Relaxed structures from a DFT study of S substituting for Cu at the coincidence interface of Al-terminated θ-CuAl2(001) with TiN(001)

They can include metastable forms and reference structures, such as a clean host or a free molecule. Learned potentials proposed many of the starting structures, and made any amorphous part.

A periodic cell (Al48Cu23N32STi32), relaxed in r2SCAN with the first 28 atoms held:
136
Lattice="6.0007 6.0007 0 -6.0007 6.0007 0 0 0 23.5933" pbc="T T T"
N 0.002 0.001 19.098
Ti 1.493 1.511 19.114
N -2.999 3.001 19.098
N 0.002 3.002 19.076
N 3.002 3.002 19.098
Ti -4.49 4.511 19.114
Ti -1.49 4.492 19.114
Ti 1.511 4.511 19.114
N -2.999 6.002 19.076
N 0.002 6.002 19.098
N 3.002 6.002 19.076
Ti -1.508 7.493 19.114
Ti 1.493 7.511 19.114
Ti 4.493 7.493 19.114
N 0.002 9.002 19.076
Ti -1.49 10.494 19.114
Cu 0.002 0.001 21.013
Cu -2.999 3.001 21.013
Cu 3.002 3.002 21.013
Cu 0.002 6.002 21.013
Al 0.997 2.007 22.212
Al -0.994 3.996 22.212
Al -3.994 5.007 22.212
Al 2.007 5.007 22.212
Al -2.004 6.997 22.212
Al 3.997 6.997 22.212
Al 0.997 8.007 22.212
Al -0.994 9.998 22.212
Al -0.968 2.01 1.022
Al 0.936 3.922 0.989
Al -2.062 5.011 1.01
Al 3.936 5.019 1.006
Al -3.975 6.929 0.993
Al 2.027 6.933 1.003
Al -0.967 8.01 1.015
Al 0.942 9.924 1.002
Cu -0.017 5.946 2.215
Cu 2.978 8.948 2.235
Cu -3.028 8.957 2.204
Cu -0.023 11.948 2.222
Al 0.937 1.969 3.389
Al -0.987 3.9 3.404
Al -3.984 4.981 3.404
Al 2.004 4.969 3.399
Al -2.074 6.894 3.359
Al 3.934 6.896 3.401
Al 0.928 7.972 3.412
Al -0.99 9.896 3.387
Cu -0.047 5.929 4.613
Cu -3.036 8.916 4.593
Cu 2.96 8.913 4.644
Cu -0.042 11.921 4.623
Al -0.986 1.97 5.832
Al 0.925 3.886 5.785
Al 3.906 4.934 5.79
Al -2.104 4.953 5.772
Al -4.006 6.858 5.771
Al 2.005 6.851 5.81
Al -0.987 7.989 5.763
Al 0.895 9.865 5.794
Cu -0.054 5.934 7.036
Cu -3.051 8.883 7.025
Cu -0.069 11.906 7.043
Cu 2.951 8.886 7.057
Al -2.222 6.75 7.896
Al 0.849 2.015 8.046
Al -1.016 3.921 8.114
Al 2.056 4.916 8.105
Al 0.906 7.969 8.129
Al -4.142 4.827 8.167
Al 3.91 6.861 8.189
Al -1.081 9.917 8.157
Cu 0.17 5.885 9.517
Cu 5.971 6.005 9.575
Cu 3.01 8.973 9.584
Al -0.817 8.213 10.22
S -2.62 6.749 10.256
Al 1.292 1.764 10.722
Al -1.314 4.343 10.746
Al 1.207 10.207 10.716
Al -1.487 1.515 10.831
Al 1.58 4.429 10.818
Al 4.277 4.656 10.768
Al 1.673 7.33 10.794
N -4.491 4.512 12.641
N -1.501 4.536 12.673
N -4.486 7.508 12.701
N -1.502 1.514 12.779
Ti -3.02 3.052 12.828
N 1.492 4.522 12.804
N 4.51 4.526 12.773
Ti -5.962 5.986 12.808
N -1.485 7.513 12.839
N 1.513 7.506 12.758
Ti -0.069 8.961 12.845
Ti 0.029 3.027 12.872
Ti 2.996 5.98 12.884
Ti -2.935 6.09 12.853
Ti -0.025 6.053 12.862
Ti -2.953 8.986 12.865
Ti -4.504 4.505 14.835
Ti -1.492 4.488 14.849
N 0.006 0.01 14.884
Ti -1.499 1.507 14.865
Ti 1.477 1.514 14.867
N -2.996 3.013 14.889
N 0.001 3.008 14.913
N 3.004 3.014 14.904
Ti 1.506 4.516 14.901
Ti 4.506 4.537 14.883
N -2.999 6.01 14.874
N 0.006 6.013 14.903
N 3.007 6.014 14.921
Ti -1.486 7.52 14.934
Ti 1.53 7.509 14.877
N 0.011 9.014 14.906
N -1.498 1.505 17.037
N 1.5 1.508 17.036
Ti -3.006 3.019 17.003
Ti 0.001 3.006 17.002
N -4.495 4.509 17.025
N -1.497 4.506 17.032
N 1.503 4.508 17.045
Ti -5.983 6 17.009
Ti -2.999 6.006 16.991
Ti -0.008 6.011 17.013
Ti 3.004 6.007 17.008
N 1.5 7.511 17.041
Ti -2.994 8.995 17.011
Ti 0.009 9.011 17.009
N -1.495 10.505 17.044
N -1.5 7.505 17.058
Cu -0.007 5.987 23.413
Cu 5.988 5.987 23.417
Cu -3.002 8.99 23.41
Cu 2.997 8.987 23.423

A slab (Al48Cu23N32STi32), relaxed in r2SCAN with the first 28 atoms held:
136
Lattice="6.0007 6.0007 0 -6.0007 6.0007 0 0 0 34.26" pbc="T T F"
N 0.001 3.001 12.831
N -2.999 6.002 12.831
N 3.002 6.001 12.831
N 0.001 9.002 12.831
N 0.001 0.001 12.852
Ti 1.492 1.51 12.868
N -2.999 3.001 12.852
N 3.002 3.001 12.852
Ti -4.491 4.51 12.868
Ti -1.49 4.492 12.868
Ti 1.51 4.51 12.868
N 0.001 6.001 12.852
Ti -1.508 7.493 12.868
Ti 1.492 7.511 12.868
Ti 4.493 7.492 12.868
Ti -1.49 10.493 12.868
Cu 0.001 0.001 14.768
Cu -2.999 3.001 14.768
Cu 3.002 3.001 14.768
Cu 0.001 6.001 14.768
Al 0.996 2.006 15.966
Al -0.994 3.996 15.966
Al -3.994 5.006 15.966
Al 2.007 5.006 15.966
Al -2.004 6.997 15.966
Al 3.997 6.996 15.966
Al 0.996 8.007 15.966
Al -0.994 9.997 15.966
N -1.499 1.501 6.492
N 1.501 1.501 6.493
N -4.499 4.501 6.492
N -1.499 4.501 6.493
N 1.501 4.501 6.492
N 4.502 4.501 6.493
N -1.499 7.502 6.492
N 1.501 7.502 6.493
Ti 0.001 0.001 6.655
Ti -2.999 3.001 6.655
Ti 0.001 3.001 6.654
Ti 3.002 3.001 6.655
Ti -2.999 6.001 6.654
Ti 0.001 6.001 6.655
Ti 3.001 6.001 6.653
Ti 0.001 9.002 6.654
N 0.001 0.001 8.643
N -2.999 3.001 8.643
N 0.001 3.001 8.63
N 3.002 3.001 8.642
N -2.999 6.001 8.63
N 0.001 6.001 8.643
N 3.001 6.001 8.63
N 0.001 9.002 8.63
Ti -1.5 1.5 8.661
Ti 1.501 1.502 8.662
Ti -4.499 4.502 8.662
Ti -1.499 4.5 8.662
Ti 1.502 4.502 8.662
Ti -1.499 7.501 8.662
Ti 1.501 7.503 8.662
Ti -1.499 10.501 8.662
Ti 0.001 3.001 10.744
Ti -2.999 6.002 10.744
Ti 3.001 6.001 10.745
Ti 0.001 9.002 10.745
Ti 0.001 0.001 10.752
N 1.5 1.502 10.802
Ti -2.999 3.001 10.752
Ti 3.001 3.001 10.752
N -4.498 4.503 10.803
N -1.498 4.5 10.803
N 1.503 4.503 10.803
Ti 0.001 6.001 10.752
N -1.501 7.5 10.803
N 1.499 7.503 10.802
N 4.5 7.5 10.802
N -1.497 10.5 10.802
Cu 0.001 0.001 17.174
Cu 3.001 3 17.171
Cu 0.001 6.002 17.175
Cu 3 8.999 17.177
Al 0.953 3.957 18.349
Al 3.955 5.045 18.348
Al -3.955 6.958 18.346
Al -0.953 2.05 18.358
Al -2.044 5.039 18.354
Al 2.047 6.958 18.358
Al -0.954 8.048 18.352
Al 0.955 9.955 18.361
Cu -0.001 0.003 19.566
Cu 2.998 3.001 19.562
Cu -0.004 6.003 19.57
Cu 3.001 8.999 19.579
Al 0.959 2.039 20.736
Al 2.032 5.037 20.732
Al -2.049 6.963 20.732
Al 3.958 6.962 20.748
Al 0.957 8.046 20.748
Al -0.964 9.966 20.735
Al -0.967 3.961 20.753
Al -3.965 5.033 20.752
Cu 2.998 2.999 21.943
Cu -0.013 6.006 21.949
Cu 0 0.002 21.95
Cu 2.997 9.001 21.984
Al 0.952 3.952 23.117
Al 3.952 5.047 23.123
Al -3.949 6.956 23.149
Al -0.972 2.037 23.159
Al -2.075 5.048 23.171
Al 2.034 6.965 23.154
Al -0.974 8.041 23.155
Al 0.967 9.961 23.167
Cu -5.996 5.998 24.349
Cu -0.028 6 24.33
Cu 3.002 3.006 24.363
Cu 2.991 8.998 24.405
Al 0.953 2.061 25.413
Al 2.057 5.05 25.398
Al -0.92 9.904 25.385
Al -0.946 3.948 25.485
Al 3.969 6.936 25.528
Al -2.086 6.988 25.537
Al 0.964 7.983 25.539
Al -3.978 5.041 25.607
Cu -0.003 5.971 26.781
Cu -0.07 11.928 26.843
Cu 2.949 8.959 26.918
Al -0.835 2.13 27.722
Al 1.132 3.929 27.693
Al 3.862 4.593 27.683
Al 2.185 6.685 27.713
Al -4.123 7.187 27.729
Al 0.646 9.712 27.706
Al -2.009 4.991 27.764
Al -1.221 7.85 27.952
S -2.679 6.509 29.376

A slab (Al48Cu24N32Ti32), relaxed in r2SCAN with the first 28 atoms held:
136
Lattice="6.0007 6.0007 0 -6.0007 6.0007 0 0 0 34.26" pbc="T T F"
N 0.001 3.001 12.831
N -2.999 6.002 12.831
N 3.002 6.001 12.831
N 0.001 9.002 12.831
N 0.001 0.001 12.852
Ti 1.492 1.51 12.868
N -2.999 3.001 12.852
N 3.002 3.001 12.852
Ti -4.491 4.51 12.868
Ti -1.49 4.492 12.868
Ti 1.51 4.51 12.868
N 0.001 6.001 12.852
Ti -1.508 7.493 12.868
Ti 1.492 7.511 12.868
Ti 4.493 7.492 12.868
Ti -1.49 10.493 12.868
Cu 0.001 0.001 14.768
Cu -2.999 3.001 14.768
Cu 3.002 3.001 14.768
Cu 0.001 6.001 14.768
Al 0.996 2.006 15.966
Al -0.994 3.996 15.966
Al -3.994 5.006 15.966
Al 2.007 5.006 15.966
Al -2.004 6.997 15.966
Al 3.997 6.996 15.966
Al 0.996 8.007 15.966
Al -0.994 9.997 15.966
N -1.499 1.501 6.492
N 1.502 1.501 6.493
N -4.499 4.501 6.492
N -1.498 4.501 6.493
N 1.502 4.501 6.492
N -1.499 7.501 6.492
N 1.501 7.501 6.493
N -1.498 10.502 6.493
Ti -2.999 3.001 6.655
Ti 0.002 3.001 6.654
Ti -5.999 6.001 6.655
Ti -2.999 6.001 6.654
Ti 0.001 6.001 6.655
Ti 3.002 6.001 6.653
Ti -2.999 9.001 6.655
Ti 0.002 9.002 6.653
N 0.002 0.001 8.643
N -2.999 3.001 8.643
N 0.001 3.001 8.63
N 3.002 3.001 8.643
N -2.999 6.001 8.63
N 0.002 6.001 8.643
N 3.002 6.001 8.631
N 0.001 9.002 8.631
Ti -1.5 1.5 8.662
Ti 1.502 1.502 8.662
Ti -4.498 4.501 8.662
Ti -1.499 4.5 8.661
Ti 1.502 4.502 8.662
Ti -1.499 7.501 8.662
Ti 1.502 7.502 8.661
Ti -1.499 10.501 8.661
Ti 0.001 3.001 10.745
Ti -2.999 6.001 10.745
Ti 3.002 6.002 10.745
Ti 0.002 9.002 10.745
Ti 0.002 0.001 10.752
N 1.5 1.502 10.803
Ti -2.999 3.001 10.753
Ti 3.002 3.001 10.752
N -4.498 4.503 10.802
N -1.497 4.5 10.802
N 1.503 4.503 10.802
Ti 0.001 6.001 10.753
N -1.5 7.5 10.802
N 1.5 7.503 10.802
N 4.5 7.5 10.802
N -1.497 10.5 10.802
Cu 0 0 17.174
Cu 3.001 3.001 17.177
Cu 0.003 6.002 17.173
Cu 3 8.998 17.169
Al -2.047 5.039 18.347
Al 0.953 9.955 18.35
Al -0.952 2.044 18.354
Al 0.951 3.947 18.356
Al 3.956 5.036 18.365
Al -3.953 6.959 18.354
Al 2.046 6.955 18.357
Al -0.954 8.049 18.361
Cu -5.997 5.996 19.572
Cu -0.005 5.996 19.561
Cu -3.003 8.997 19.584
Cu 2.996 9 19.563
Al -0.959 3.951 20.737
Al -3.954 5.039 20.739
Al 3.963 6.957 20.733
Al 0.945 8.041 20.745
Al 0.965 2.038 20.759
Al 2.029 5.021 20.757
Al -2.047 6.966 20.753
Al -0.964 9.951 20.762
Cu -0.018 5.994 21.946
Cu -5.995 5.997 21.96
Cu -3.006 8.993 22.008
Cu 2.997 8.99 21.952
Al -0.945 2.054 23.14
Al 2.043 6.927 23.101
Al 0.964 9.946 23.142
Al 0.957 3.945 23.161
Al -2.066 5.034 23.16
Al 3.959 5.021 23.16
Al -3.953 6.985 23.217
Al -0.972 8.034 23.178
Cu 0.008 0.012 24.345
Cu -0.031 5.989 24.347
Cu 3.004 8.975 24.355
Cu -2.951 9.014 24.506
Al 1.979 5.076 25.42
Al 3.947 6.91 25.444
Al 1.029 7.939 25.441
Al -0.784 9.96 25.445
Al 0.95 2.073 25.534
Al -0.976 3.958 25.484
Al -3.961 5.011 25.524
Al -2.068 6.883 25.52
Cu -0.001 0.024 26.786
Cu -0.04 6.121 26.94
Cu 2.876 8.938 26.869
Al 3.22 3.24 27.121
Al 2.454 6.421 27.68
Al -1.069 2.013 27.795
Al 0.784 3.992 27.794
Al -0.094 8.587 27.761
Al -1.861 4.718 27.968
Cu -2.029 7.125 28.062
Al -4.439 7.317 28.125
Al -4.531 4.591 28.185

A slab (Al48Cu23N32STi32), relaxed in r2SCAN with the first 28 atoms held:
136
Lattice="6.0007 6.0007 0 -6.0007 6.0007 0 0 0 34.26" pbc="T T F"
N 0.001 3.001 12.831
N -2.999 6.002 12.831
N 3.002 6.001 12.831
N 0.001 9.002 12.831
N 0.001 0.001 12.852
Ti 1.492 1.51 12.868
N -2.999 3.001 12.852
N 3.002 3.001 12.852
Ti -4.491 4.51 12.868
Ti -1.49 4.492 12.868
Ti 1.51 4.51 12.868
N 0.001 6.001 12.852
Ti -1.508 7.493 12.868
Ti 1.492 7.511 12.868
Ti 4.493 7.492 12.868
Ti -1.49 10.493 12.868
Cu 0.001 0.001 14.768
Cu -2.999 3.001 14.768
Cu 3.002 3.001 14.768
Cu 0.001 6.001 14.768
Al 0.996 2.006 15.966
Al -0.994 3.996 15.966
Al -3.994 5.006 15.966
Al 2.007 5.006 15.966
Al -2.004 6.997 15.966
Al 3.997 6.996 15.966
Al 0.996 8.007 15.966
Al -0.994 9.997 15.966
N -1.499 1.501 6.492
N 1.502 1.501 6.493
N -4.499 4.501 6.492
N -1.499 4.501 6.493
N 1.502 4.501 6.492
N -1.499 7.501 6.492
N 1.502 7.501 6.493
N -1.498 10.502 6.493
Ti -2.999 3.001 6.654
Ti 0.002 3.001 6.653
Ti 3.002 3.001 6.655
Ti -5.999 6.001 6.655
Ti -2.999 6.001 6.653
Ti 0.001 6.001 6.654
Ti 3.002 6.001 6.653
Ti 0.001 9.002 6.653
N 0.002 0.001 8.642
N -2.999 3.001 8.643
N 0.002 3.001 8.63
N 3.002 3.001 8.642
N -2.999 6.001 8.63
N 0.001 6.001 8.642
N 3.002 6.002 8.63
N 0.001 9.002 8.63
Ti -1.499 1.501 8.661
Ti 1.501 1.501 8.662
Ti -4.498 4.501 8.661
Ti -1.498 4.5 8.661
Ti 1.501 4.502 8.662
Ti -1.498 7.5 8.662
Ti 1.501 7.502 8.661
Ti -1.498 10.502 8.662
Ti 0.001 3.001 10.744
Ti -2.999 6.001 10.745
Ti 3.002 6.002 10.745
Ti 0.002 9.002 10.744
Ti 0.002 0.001 10.752
N -1.5 1.499 10.802
N 1.5 1.502 10.803
Ti -2.999 3.001 10.753
Ti 3.002 3.001 10.751
N -4.498 4.503 10.802
N -1.497 4.499 10.802
N 1.503 4.503 10.802
Ti 0.001 6.001 10.752
N -1.501 7.5 10.802
N 1.5 7.503 10.802
N -1.497 10.5 10.802
Cu 0.002 0.001 17.176
Cu -2.999 3.001 17.175
Cu 3.002 3.001 17.175
Cu 0.002 6.001 17.175
Al -0.949 2.045 18.356
Al 0.955 3.956 18.356
Al -2.041 5.045 18.352
Al 3.954 5.046 18.358
Al -3.952 6.956 18.358
Al 2.043 6.957 18.352
Al -0.952 8.046 18.356
Al 0.951 9.957 18.356
Cu 0.001 0.001 19.573
Cu -3 3.001 19.561
Cu 3.001 3.001 19.573
Cu 0.001 6.001 19.574
Al -0.953 3.963 20.747
Al -3.962 5.046 20.744
Al 3.964 6.956 20.744
Al 0.954 8.038 20.747
Al 0.972 2.033 20.761
Al 2.037 5.031 20.754
Al -2.035 6.97 20.753
Al -0.97 9.969 20.761
Cu -3 3 21.931
Cu 0.001 0 21.966
Cu 0.001 6 21.964
Cu -2.999 9.001 21.973
Al -0.951 2.052 23.14
Al -2.048 5.046 23.141
Al 2.048 6.955 23.141
Al 0.951 9.95 23.14
Al 0.969 3.959 23.175
Al 3.954 5.034 23.171
Al -3.953 6.969 23.171
Al -0.967 8.042 23.175
Cu -3.001 3.001 24.306
Cu 0.001 0.002 24.368
Cu 0 6 24.37
Cu -2.999 9.001 24.436
Al 0.945 2.077 25.503
Al -1.005 3.985 25.507
Al -3.978 4.998 25.503
Al 2.077 5.056 25.502
Al -2.075 6.947 25.503
Al 3.98 7.005 25.504
Al 1.006 8.016 25.507
Al -0.943 9.925 25.502
Cu -0.002 0 26.84
Cu -3 3 26.82
Cu -0.001 6 26.847
Al -0.895 2.104 27.774
Al 0.971 3.905 27.762
Al 3.908 5.028 27.762
Al -2.11 5.105 27.774
Al 2.107 6.896 27.775
Al -3.912 6.972 27.766
Al -0.962 8.098 27.763
Al 0.902 9.904 27.776
S -2.993 9.001 28.863

A slab (Al48Cu23N32STi32), relaxed in r2SCAN with the first 28 atoms held:
136
Lattice="6.0007 6.0007 0 -6.0007 6.0007 0 0 0 34.26" pbc="T T F"
N 0.001 3.001 12.831
N -2.999 6.002 12.831
N 3.002 6.001 12.831
N 0.001 9.002 12.831
N 0.001 0.001 12.852
Ti 1.492 1.51 12.868
N -2.999 3.001 12.852
N 3.002 3.001 12.852
Ti -4.491 4.51 12.868
Ti -1.49 4.492 12.868
Ti 1.51 4.51 12.868
N 0.001 6.001 12.852
Ti -1.508 7.493 12.868
Ti 1.492 7.511 12.868
Ti 4.493 7.492 12.868
Ti -1.49 10.493 12.868
Cu 0.001 0.001 14.768
Cu -2.999 3.001 14.768
Cu 3.002 3.001 14.768
Cu 0.001 6.001 14.768
Al 0.996 2.006 15.966
Al -0.994 3.996 15.966
Al -3.994 5.006 15.966
Al 2.007 5.006 15.966
Al -2.004 6.997 15.966
Al 3.997 6.996 15.966
Al 0.996 8.007 15.966
Al -0.994 9.997 15.966
S -2.999 6 3.952
Ti -2.999 6.001 6.077
N -1.494 1.507 6.499
N 1.492 1.509 6.546
N -1.49 4.493 6.547
N 1.496 4.496 6.499
N -1.49 7.51 6.547
N 1.496 7.507 6.501
N -1.494 10.497 6.501
N 1.492 10.494 6.547
Ti -2.999 3.008 6.642
Ti 0.001 3.001 6.646
Ti -5.994 6.002 6.642
Ti -0.005 6 6.643
Ti 3.001 6.002 6.646
Ti -3 8.996 6.642
Ti 0 9.002 6.648
N 0.001 0.001 8.634
N -2.999 3.002 8.635
N 0.001 3.001 8.617
N 3.001 3 8.633
N -2.999 6.002 8.646
N 0.001 6.001 8.634
N 3.001 6.002 8.623
N 0.001 9.002 8.618
Ti -1.495 1.507 8.653
Ti -4.454 4.547 8.653
Ti -1.544 4.544 8.653
Ti 1.497 4.495 8.654
Ti -4.455 7.459 8.653
Ti -1.545 7.456 8.653
Ti 1.497 7.509 8.655
Ti -1.495 10.495 8.654
Ti 0.003 0.002 10.742
Ti -2.998 3.003 10.741
Ti 0.001 3.001 10.748
Ti -0.001 6 10.741
Ti 3.001 6.001 10.74
Ti -3.001 9 10.742
Ti 0.001 9.002 10.747
N 1.5 1.501 10.801
N -4.497 4.505 10.801
N -1.498 4.501 10.802
N 1.502 4.503 10.801
Ti -3 6.002 10.8
N -1.502 7.498 10.801
N 1.499 7.503 10.801
N 4.5 7.5 10.801
N -1.497 10.5 10.8
Cu 0.002 0.001 17.174
Cu -2.999 3.001 17.178
Cu 3.002 3.001 17.17
Cu 0.002 6.001 17.174
Al 0.954 3.955 18.35
Al 3.956 5.046 18.346
Al -3.954 6.957 18.347
Al -0.953 2.048 18.36
Al -2.046 5.043 18.36
Al 2.049 6.96 18.359
Al -0.95 8.048 18.35
Al 0.956 9.955 18.36
Cu 0.001 0.001 19.567
Cu -2.999 3.001 19.583
Cu 3.002 3.001 19.559
Cu 0.002 6.001 19.568
Al 0.963 2.039 20.734
Al 2.04 5.038 20.731
Al -2.037 6.966 20.731
Al -0.96 9.964 20.734
Al -0.963 3.962 20.754
Al -3.96 5.036 20.752
Al 3.962 6.967 20.752
Al 0.966 8.041 20.753
Cu 0.002 0.001 21.949
Cu 3.002 3.001 21.938
Cu -2.999 3.002 21.992
Cu 0.001 6.002 21.95
Al 0.957 3.953 23.133
Al 3.953 5.047 23.131
Al -3.95 6.957 23.132
Al -0.954 8.05 23.133
Al -0.966 2.045 23.171
Al -2.04 5.032 23.17
Al 2.043 6.972 23.17
Al 0.969 9.959 23.17
Cu 0.001 0.001 24.34
Cu 0.002 6.002 24.342
Cu -2.999 3.002 24.423
Cu 3.002 3.001 24.361
Al 0.939 2.081 25.412
Al 2.085 5.063 25.409
Al -2.082 6.94 25.408
Al -0.936 9.922 25.412
Al -0.961 3.995 25.565
Al -3.99 5.04 25.557
Al 3.992 6.964 25.558
Al 0.964 8.008 25.565
Cu 0.002 0.001 26.823
Cu 0.002 6.001 26.827
Cu -2.999 3.001 26.949
Al -0.744 2.178 27.729
Al 1.22 3.953 27.705
Al 3.96 4.776 27.711
Al -2.182 5.262 27.728
Al 2.184 6.741 27.729
Al -3.956 7.228 27.711
Al -1.216 8.05 27.705
Al 0.748 9.826 27.728
